Relaxed structures: I4/mmm Ca4P2O(101) on Pnma YCuS2(100)

3 cells of Ca4P2O(101) on 4 of YCuS2(100), with [1-1-1] along [010]; the film is strained by −2.2% and −5.0% in the plane and +1.7% along its normal. The learned potential PET-MAD placed the film on the substrate, for up to three pairs of terminations. DFT then relaxed up to 6 Å on each side of the interface, with the rest of the substrate held and the rest of the film rigid, and the same atoms of each slab alone.

The interface (60 Ca, 24 Cu, 15 O, 30 P, 48 S and 24 Y atoms), relaxed in r2SCAN+rVV10:
201
Lattice="-7.8602 0 0 -3.9301 -12.4583 0 0 0 56" pbc="T T F"
S -8.839 -7.745 7.296
S -4.909 -7.745 7.296
S -4.909 -1.516 7.296
S -0.979 -1.516 7.296
Y -6.875 -6.415 8.352
Y -2.944 -6.415 8.352
Y -6.875 -0.186 8.352
Y -2.945 -0.186 8.352
Cu -8.83 -8.601 9.4
Cu -4.9 -8.601 9.4
Cu -4.9 -2.372 9.4
Cu -0.97 -2.372 9.4
S -8.843 -10.948 9.503
S -4.913 -10.948 9.503
S -8.843 -4.719 9.503
S -4.913 -4.719 9.503
Cu -10.807 -10.148 10.627
Cu -6.877 -10.148 10.627
S -6.875 -7.816 10.613
S -2.945 -7.816 10.613
Cu -6.877 -3.919 10.627
Cu -2.947 -3.919 10.627
S -6.875 -1.587 10.613
S -2.945 -1.587 10.613
Y -8.842 -6.251 11.836
Y -4.912 -6.251 11.836
Y -4.912 -0.022 11.836
Y -0.982 -0.022 11.836
S -10.808 -10.967 12.769
S -6.878 -10.967 12.769
S -6.878 -4.738 12.769
S -2.948 -4.738 12.769
S -8.843 -7.852 14
S -4.913 -7.852 14
S -4.913 -1.623 14
S -0.983 -1.623 14
Y -10.808 -9.372 14.94
Y -6.878 -9.372 14.94
Y -6.878 -3.143 14.94
Y -2.948 -3.143 14.94
Cu -8.843 -6.995 16.116
Cu -4.913 -6.995 16.116
Cu -4.913 -0.766 16.116
Cu -0.983 -0.766 16.116
S -8.843 -10.888 16.22
S -4.913 -10.888 16.22
S -8.843 -4.659 16.22
S -4.913 -4.659 16.22
S -6.878 -7.799 17.248
S -2.948 -7.799 17.248
S -6.878 -1.57 17.248
S -2.948 -1.57 17.248
Cu -10.808 -11.692 17.352
Cu -6.878 -11.692 17.352
Cu -6.878 -5.463 17.352
Cu -2.948 -5.463 17.352
Y -8.843 -9.316 18.527
Y -4.913 -9.316 18.527
Y -4.913 -3.086 18.527
Y -0.983 -3.086 18.527
S -10.808 -10.835 19.468
S -6.878 -10.835 19.468
S -6.878 -4.606 19.468
S -2.948 -4.606 19.468
S -8.843 -7.721 20.698
S -4.913 -7.721 20.698
S -4.913 -1.491 20.698
S -0.983 -1.491 20.698
Y -10.804 -12.417 21.649
Y -6.922 -12.407 21.619
Y -2.955 -6.2 21.645
Y -6.818 -6.226 21.658
S -4.942 -10.823 22.731
Cu -9.19 -8.715 22.681
S -8.768 -4.607 22.707
Cu -4.957 -2.37 22.783
Cu -1.069 -2.264 22.815
Cu -4.918 -8.506 22.853
S -8.898 -10.952 22.954
S -4.841 -4.692 22.975
Cu -6.819 -3.861 23.917
Cu -2.849 -3.808 23.855
S -3.076 -1.496 23.931
Cu -10.936 -10.117 23.993
S -7.016 -1.568 23.977
S -2.914 -7.682 24.083
S -6.644 -7.648 24.147
Cu -7.434 -9.74 24.274
Y -5.109 -12.274 24.911
Y -8.699 -6.06 24.884
Y -4.497 -5.877 25.694
Y -5.184 -0.397 25.66
S -11.021 -11.057 26.049
S -2.426 -4.28 26.034
S -7.147 -11.033 26.124
S -6.823 -4.642 26.094
Ca -7.866 -2.614 27.862
Ca -5.261 -10.53 28.061
P -5.411 -1.436 28.185
Ca -6.78 -6.419 28.311
P -4.21 -5.971 28.493
Ca -3.198 -3.251 28.624
Ca -8.41 -11.212 28.766
Ca -9.723 -7.46 28.935
P -10.826 -9.899 29.072
P -1.752 -0.687 29.409
P -7.091 -8.809 29.684
P -8.415 -4.688 29.719
Ca -11.082 -12.271 30.559
Ca -4.547 -8.2 30.716
Ca -5.884 -3.991 30.746
O -3.662 -3.332 31.028
Ca -4.15 -1.206 30.959
O -8.718 -11.613 31.143
Ca -2.916 -5.375 31.132
O -10.076 -7.428 31.202
Ca -9.385 -9.525 31.326
Ca -1.285 -2.625 31.835
Ca -6.505 -10.984 31.92
Ca -7.858 -6.767 31.978
P -5.277 -6.077 32.842
P -6.57 -1.943 32.778
P -3.982 -10.261 32.918
Ca -9.328 -11.761 33.366
Ca -2.778 -7.608 33.366
Ca -4.088 -3.455 33.366
P -8.173 -9.149 33.926
P -1.623 -4.997 33.926
P -2.933 -0.844 33.926
Ca -5.645 -8.465 34.804
Ca -6.955 -4.312 34.804
Ca -0.405 -0.159 34.804
Ca -10.574 -9.856 35.549
Ca -4.024 -5.703 35.549
Ca -5.334 -1.55 35.549
O -9.919 -11.932 35.55
O -3.368 -7.779 35.55
O -4.678 -3.627 35.55
Ca -7.642 -11.252 36.296
Ca -8.952 -7.099 36.296
Ca -2.402 -2.946 36.296
P -5.112 -10.563 37.175
P -6.422 -6.41 37.175
P -7.732 -2.257 37.175
Ca -10.509 -12.101 37.733
Ca -3.958 -7.948 37.733
Ca -5.269 -3.796 37.733
P -9.354 -9.49 38.293
P -2.804 -5.337 38.293
P -4.114 -1.184 38.293
Ca -6.825 -8.805 39.171
Ca -8.135 -4.652 39.171
Ca -1.585 -0.499 39.171
O -11.099 -12.272 39.917
Ca -3.894 -10.196 39.916
O -4.549 -8.12 39.917
Ca -5.204 -6.043 39.916
O -5.859 -3.967 39.917
Ca -6.514 -1.89 39.916
Ca -8.822 -11.592 40.663
Ca -10.132 -7.439 40.663
Ca -3.582 -3.286 40.663
P -6.293 -10.903 41.542
P -7.603 -6.75 41.542
P -1.052 -2.597 41.542
Ca -11.689 -12.441 42.1
Ca -5.139 -8.289 42.1
Ca -6.449 -4.136 42.1
P -10.534 -9.83 42.66
P -3.984 -5.677 42.66
P -5.294 -1.524 42.66
Ca -8.006 -9.145 43.538
Ca -9.316 -4.992 43.538
Ca -2.766 -0.84 43.538
Ca -5.091 -10.547 44.273
O -5.75 -8.471 44.271
Ca -6.401 -6.394 44.273
O -7.06 -4.318 44.271
Ca -7.711 -2.242 44.273
O -0.51 -0.166 44.271
Ca -9.998 -11.959 44.939
Ca -3.448 -7.806 44.939
Ca -4.758 -3.653 44.939
P -7.438 -11.257 45.873
P -8.748 -7.104 45.873
P -2.198 -2.952 45.873
Ca -6.174 -8.592 46.541
Ca -7.484 -4.439 46.541
Ca -0.934 -0.287 46.541
P -3.813 -10.132 46.892
P -5.123 -5.979 46.892
P -6.433 -1.826 46.892
Ca -9.068 -9.489 47.486
Ca -2.518 -5.337 47.486
Ca -3.828 -1.184 47.486
O -7.212 -8.907 48.622
O -8.522 -4.754 48.622
O -1.972 -0.601 48.622
Ca -5.948 -10.795 48.749
Ca -7.258 -6.642 48.749
Ca -8.568 -2.49 48.749

The strained slab of I4/mmm Ca4P2O(101) alone (60 Ca, 15 O and 30 P atoms), relaxed in r2SCAN+rVV10:
105
Lattice="-7.8602 0 0 -3.9301 -12.4583 0 0 0 34.56" pbc="T T F"
Ca -5.31 -10.605 6.956
Ca -6.62 -6.452 6.956
Ca -7.93 -2.3 6.956
P -10.772 -9.948 7.633
P -4.221 -5.795 7.632
P -5.532 -1.643 7.633
Ca -8.454 -11.504 7.677
Ca -9.764 -7.352 7.676
Ca -3.214 -3.198 7.676
P -7.083 -8.867 8.339
P -8.392 -4.714 8.34
P -1.843 -0.561 8.339
Ca -11.075 -12.29 9.477
Ca -4.525 -8.136 9.476
Ca -5.834 -3.985 9.477
O -8.72 -11.595 10.02
Ca -9.406 -9.527 10.04
O -10.031 -7.443 10.02
Ca -2.854 -5.374 10.039
O -3.481 -3.29 10.02
Ca -4.165 -1.221 10.04
Ca -6.506 -10.946 10.773
Ca -7.816 -6.794 10.773
Ca -1.266 -2.641 10.774
P -3.953 -10.251 11.72
P -5.263 -6.098 11.72
P -6.573 -1.946 11.72
Ca -9.306 -11.762 12.226
Ca -2.756 -7.61 12.226
Ca -4.066 -3.457 12.226
P -8.151 -9.151 12.786
P -1.601 -4.998 12.786
P -2.911 -0.845 12.786
Ca -5.623 -8.466 13.664
Ca -6.933 -4.313 13.664
Ca -0.383 -0.161 13.664
O -9.896 -11.934 14.411
Ca -10.552 -9.857 14.409
O -3.346 -7.781 14.411
Ca -4.002 -5.704 14.409
O -4.656 -3.628 14.411
Ca -5.312 -1.552 14.409
Ca -7.62 -11.253 15.156
Ca -8.93 -7.1 15.156
Ca -2.38 -2.948 15.156
P -5.09 -10.564 16.035
P -6.4 -6.411 16.035
P -7.71 -2.258 16.035
Ca -10.487 -12.102 16.593
Ca -3.937 -7.95 16.593
Ca -5.247 -3.797 16.593
P -9.332 -9.491 17.153
P -2.782 -5.338 17.153
P -4.092 -1.185 17.153
Ca -6.803 -8.806 18.031
Ca -8.113 -4.654 18.031
Ca -1.563 -0.501 18.031
O -11.077 -12.274 18.777
Ca -3.872 -10.197 18.776
O -4.527 -8.121 18.777
Ca -5.182 -6.045 18.776
O -5.837 -3.968 18.777
Ca -6.492 -1.892 18.776
Ca -8.8 -11.593 19.523
Ca -10.111 -7.441 19.523
Ca -3.56 -3.288 19.523
P -6.271 -10.904 20.402
P -7.581 -6.751 20.402
P -1.03 -2.599 20.402
Ca -11.667 -12.443 20.96
Ca -5.117 -8.29 20.96
Ca -6.427 -4.137 20.96
P -10.512 -9.831 21.52
P -3.962 -5.678 21.52
P -5.272 -1.526 21.52
Ca -7.984 -9.146 22.398
Ca -9.294 -4.994 22.398
Ca -2.744 -0.841 22.398
Ca -5.069 -10.549 23.133
O -5.728 -8.473 23.131
Ca -6.379 -6.396 23.133
O -7.038 -4.32 23.131
Ca -7.689 -2.243 23.133
O -0.488 -0.167 23.131
Ca -9.976 -11.96 23.799
Ca -3.426 -7.807 23.799
Ca -4.736 -3.654 23.799
P -7.416 -11.259 24.733
P -8.726 -7.106 24.733
P -2.176 -2.953 24.733
Ca -6.152 -8.594 25.401
Ca -7.462 -4.441 25.401
Ca -0.912 -0.288 25.401
P -3.791 -10.133 25.752
P -5.101 -5.98 25.752
P -6.411 -1.827 25.752
Ca -9.046 -9.491 26.346
Ca -2.496 -5.338 26.346
Ca -3.806 -1.185 26.346
O -7.19 -8.908 27.482
O -8.5 -4.755 27.482
O -1.95 -0.603 27.482
Ca -5.926 -10.797 27.609
Ca -7.236 -6.644 27.609
Ca -8.546 -2.491 27.609

The interface (60 Ca, 24 Cu, 15 O, 30 P, 48 S and 24 Y atoms), relaxed in r2SCAN+rVV10:
201
Lattice="-7.8602 0 0 -3.9301 -12.4583 0 0 0 56" pbc="T T F"
S -8.839 -7.745 7.307
S -4.909 -7.745 7.307
S -4.909 -1.516 7.307
S -0.979 -1.516 7.307
Y -6.875 -6.415 8.363
Y -2.944 -6.415 8.363
Y -6.875 -0.186 8.363
Y -2.945 -0.186 8.363
Cu -8.83 -8.601 9.411
Cu -4.9 -8.601 9.411
Cu -4.9 -2.372 9.411
Cu -0.97 -2.372 9.411
S -8.843 -10.948 9.514
S -4.913 -10.948 9.514
S -8.843 -4.719 9.514
S -4.913 -4.719 9.514
Cu -10.807 -10.148 10.638
Cu -6.877 -10.148 10.638
S -6.875 -7.816 10.624
S -2.945 -7.816 10.624
Cu -6.877 -3.919 10.638
Cu -2.947 -3.919 10.638
S -6.875 -1.587 10.624
S -2.945 -1.587 10.624
Y -8.842 -6.251 11.847
Y -4.912 -6.251 11.847
Y -4.912 -0.022 11.847
Y -0.982 -0.022 11.847
S -10.808 -10.967 12.78
S -6.878 -10.967 12.78
S -6.878 -4.738 12.78
S -2.948 -4.738 12.78
S -8.843 -7.852 14.011
S -4.913 -7.852 14.011
S -4.913 -1.623 14.011
S -0.983 -1.623 14.011
Y -10.808 -9.372 14.951
Y -6.878 -9.372 14.951
Y -6.878 -3.143 14.951
Y -2.948 -3.143 14.951
Cu -8.843 -6.995 16.127
Cu -4.913 -6.995 16.127
Cu -4.913 -0.766 16.127
Cu -0.983 -0.766 16.127
S -8.843 -10.888 16.231
S -4.913 -10.888 16.231
S -8.843 -4.659 16.231
S -4.913 -4.659 16.231
S -6.878 -7.799 17.259
S -2.948 -7.799 17.259
S -6.878 -1.57 17.259
S -2.948 -1.57 17.259
Cu -10.808 -11.692 17.363
Cu -6.878 -11.692 17.363
Cu -6.878 -5.463 17.363
Cu -2.948 -5.463 17.363
Y -8.843 -9.316 18.538
Y -4.913 -9.316 18.538
Y -4.913 -3.086 18.538
Y -0.983 -3.086 18.538
S -10.808 -10.835 19.479
S -6.878 -10.835 19.479
S -6.878 -4.606 19.479
S -2.948 -4.606 19.479
S -8.843 -7.721 20.709
S -4.913 -7.721 20.709
S -4.913 -1.491 20.709
S -0.983 -1.491 20.709
Y -6.892 -6.217 21.612
Y -2.958 -6.219 21.599
Y -10.773 -12.416 21.665
Y -6.877 -12.419 21.66
Cu -8.846 -8.584 22.821
S -8.918 -4.606 22.755
S -4.909 -4.588 22.772
S -8.786 -10.906 22.916
S -4.887 -10.848 22.863
Cu -4.955 -8.51 22.852
Cu -0.97 -2.255 22.856
Cu -4.868 -2.24 22.872
Cu -6.93 -3.827 23.732
Cu -10.74 -10.102 23.949
S -6.913 -7.748 23.984
S -3 -7.746 23.957
S -2.87 -1.494 24.025
Cu -6.854 -10.102 24.063
Cu -3.002 -3.804 24.071
S -6.827 -1.505 24.059
Y -8.946 -6.076 24.976
Y -4.967 -6.027 24.994
Y -4.794 -12.228 25.144
Y -4.748 -0.051 25.549
S -7.001 -4.602 25.862
S -10.714 -10.819 26.11
S -6.699 -10.845 26.234
S -3.012 -4.74 26.162
O -4.747 -0.774 27.466
Ca -6.393 -2.326 27.679
Ca -8.775 -9.803 27.907
O -7.399 -8.163 28.156
Ca -7.24 -5.989 28.336
O -5.918 -4.229 28.466
Ca -5.487 -9.048 29.075
Ca -2.931 -0.782 29.063
Ca -3.987 -4.721 29.277
P -8.165 -1.327 29.769
P -10.755 -9.558 29.958
Ca -9.736 -12.265 30.141
P -9.358 -5.43 30.095
Ca -8.276 -8.053 30.348
Ca -6.899 -3.85 30.412
P -7.17 -10.816 30.657
P -5.749 -6.603 30.94
P -4.438 -2.34 31.024
Ca -4.575 -11.365 31.793
Ca -3.215 -7.249 31.859
Ca -1.909 -3.121 31.889
O -10.145 -12.063 32.446
Ca -9.428 -10.018 32.494
O -8.699 -7.958 32.579
Ca -8.094 -5.847 32.574
O -7.423 -3.759 32.598
Ca -6.847 -1.66 32.558
Ca -3.9 -0.322 33.199
Ca -6.499 -8.534 33.34
Ca -5.185 -4.401 33.323
P -3.962 -9.285 34.168
P -2.652 -5.132 34.168
P -1.342 -0.98 34.168
Ca -10.668 -11.899 34.726
Ca -9.358 -7.747 34.726
Ca -8.048 -3.594 34.726
P -8.204 -10.358 35.286
P -6.894 -6.205 35.286
P -5.583 -2.052 35.286
Ca -5.675 -11.043 36.164
Ca -4.365 -6.89 36.164
Ca -3.055 -2.737 36.164
O -11.259 -11.728 36.911
Ca -10.604 -9.652 36.909
O -9.949 -7.575 36.911
Ca -9.294 -5.499 36.909
O -8.639 -3.422 36.911
Ca -7.984 -1.346 36.909
Ca -8.982 -12.409 37.656
Ca -7.672 -8.256 37.656
Ca -6.362 -4.103 37.656
P -5.142 -8.945 38.535
P -3.832 -4.792 38.535
P -2.522 -0.639 38.535
Ca -3.989 -11.559 39.093
Ca -2.679 -7.406 39.093
Ca -1.369 -3.254 39.093
P -9.384 -10.018 39.653
P -8.074 -5.865 39.653
P -6.764 -1.712 39.653
Ca -6.855 -10.703 40.531
Ca -5.545 -6.55 40.531
Ca -4.235 -2.397 40.531
O -4.579 -11.388 41.278
Ca -3.924 -9.312 41.276
O -3.269 -7.235 41.278
Ca -2.614 -5.159 41.276
O -1.959 -3.082 41.278
Ca -1.304 -1.006 41.276
Ca -10.163 -12.068 42.023
Ca -8.853 -7.916 42.023
Ca -7.543 -3.763 42.023
P -6.323 -8.605 42.902
P -5.013 -4.452 42.902
P -3.703 -0.299 42.902
Ca -5.169 -11.219 43.46
Ca -3.859 -7.066 43.46
Ca -2.549 -2.913 43.46
P -10.509 -9.71 43.951
P -9.199 -5.557 43.951
P -7.889 -1.404 43.951
Ca -7.963 -10.405 44.925
Ca -6.653 -6.252 44.925
Ca -5.343 -2.1 44.925
Ca -5.064 -8.985 45.642
Ca -3.754 -4.832 45.642
Ca -2.444 -0.679 45.642
O -5.75 -11.053 45.66
O -4.44 -6.901 45.66
O -3.13 -2.748 45.66
Ca -11.247 -11.749 46.198
Ca -9.937 -7.596 46.198
Ca -8.627 -3.444 46.198
P -7.387 -8.325 47.329
P -6.077 -4.172 47.329
P -4.767 -0.019 47.329
Ca -6.007 -10.963 48.02
P -3.689 -9.41 48.047
Ca -4.697 -6.81 48.02
P -2.379 -5.257 48.047
Ca -3.387 -2.658 48.02
P -1.069 -1.104 48.047
Ca -9.155 -10.067 48.736
Ca -7.845 -5.914 48.736
Ca -6.535 -1.761 48.736

The strained slab of I4/mmm Ca4P2O(101) alone (60 Ca, 15 O and 30 P atoms), relaxed in r2SCAN+rVV10:
105
Lattice="-7.8602 0 0 -3.9301 -12.4583 0 0 0 34.56" pbc="T T F"
Ca -8.518 -10.253 6.974
Ca -7.208 -6.099 6.974
Ca -5.9 -1.946 6.971
O -7.268 -8.361 7.06
O -5.958 -4.207 7.06
O -4.648 -0.056 7.06
Ca -5.415 -8.928 8.22
Ca -4.105 -4.775 8.22
Ca -2.795 -0.625 8.221
P -10.679 -9.587 8.803
P -9.369 -5.433 8.803
P -8.059 -1.28 8.802
Ca -9.627 -12.196 9.145
Ca -8.319 -8.043 9.143
Ca -7.008 -3.889 9.144
P -7.056 -10.699 9.816
P -5.746 -6.546 9.816
P -4.436 -2.394 9.819
Ca -4.497 -11.404 10.764
Ca -3.188 -7.251 10.766
Ca -1.878 -3.1 10.766
O -10.052 -12.073 11.419
Ca -9.411 -9.993 11.41
O -8.742 -7.92 11.419
Ca -8.099 -5.841 11.41
O -7.432 -3.767 11.419
Ca -6.792 -1.687 11.41
Ca -6.498 -8.582 12.166
Ca -5.187 -4.427 12.166
Ca -3.878 -0.276 12.166
P -3.938 -9.285 13.044
P -2.628 -5.132 13.044
P -1.318 -0.98 13.044
Ca -10.644 -11.899 13.602
Ca -9.334 -7.747 13.602
Ca -8.024 -3.594 13.602
P -8.179 -10.358 14.162
P -6.869 -6.205 14.162
P -5.559 -2.053 14.162
Ca -5.651 -11.043 15.04
Ca -4.341 -6.89 15.04
Ca -3.031 -2.737 15.04
O -11.234 -11.728 15.787
Ca -10.58 -9.652 15.785
O -9.924 -7.575 15.787
Ca -9.27 -5.499 15.785
O -8.614 -3.423 15.787
Ca -7.96 -1.346 15.785
Ca -8.958 -12.409 16.532
Ca -7.648 -8.256 16.532
Ca -6.338 -4.103 16.532
P -5.118 -8.945 17.411
P -3.808 -4.792 17.411
P -2.498 -0.639 17.411
Ca -3.964 -11.559 17.969
Ca -2.654 -7.406 17.969
Ca -1.344 -3.254 17.969
P -9.36 -10.018 18.529
P -8.05 -5.865 18.529
P -6.74 -1.712 18.529
Ca -6.831 -10.703 19.407
Ca -5.521 -6.55 19.407
Ca -4.211 -2.397 19.407
O -4.555 -11.388 20.154
Ca -3.9 -9.312 20.152
O -3.245 -7.235 20.154
Ca -2.59 -5.159 20.152
O -1.935 -3.082 20.154
Ca -1.28 -1.006 20.152
Ca -10.138 -12.069 20.899
Ca -8.828 -7.916 20.899
Ca -7.518 -3.763 20.899
P -6.298 -8.605 21.778
P -4.988 -4.452 21.778
P -3.678 -0.299 21.778
Ca -5.145 -11.219 22.336
Ca -3.835 -7.066 22.336
Ca -2.525 -2.913 22.336
P -10.484 -9.71 22.827
P -9.174 -5.557 22.827
P -7.864 -1.404 22.827
Ca -7.939 -10.405 23.801
Ca -6.629 -6.253 23.801
Ca -5.319 -2.1 23.801
O -5.726 -11.053 24.536
Ca -5.04 -8.985 24.518
O -4.416 -6.901 24.536
Ca -3.73 -4.832 24.518
O -3.106 -2.748 24.536
Ca -2.42 -0.679 24.518
Ca -11.223 -11.749 25.074
Ca -9.913 -7.596 25.074
Ca -8.603 -3.444 25.074
P -7.363 -8.325 26.205
P -6.053 -4.172 26.205
P -4.743 -0.02 26.205
Ca -5.982 -10.963 26.896
P -3.665 -9.41 26.923
Ca -4.672 -6.81 26.896
P -2.355 -5.257 26.923
Ca -3.362 -2.658 26.896
P -1.045 -1.104 26.923
Ca -9.131 -10.067 27.612
Ca -7.821 -5.914 27.612
Ca -6.511 -1.761 27.612
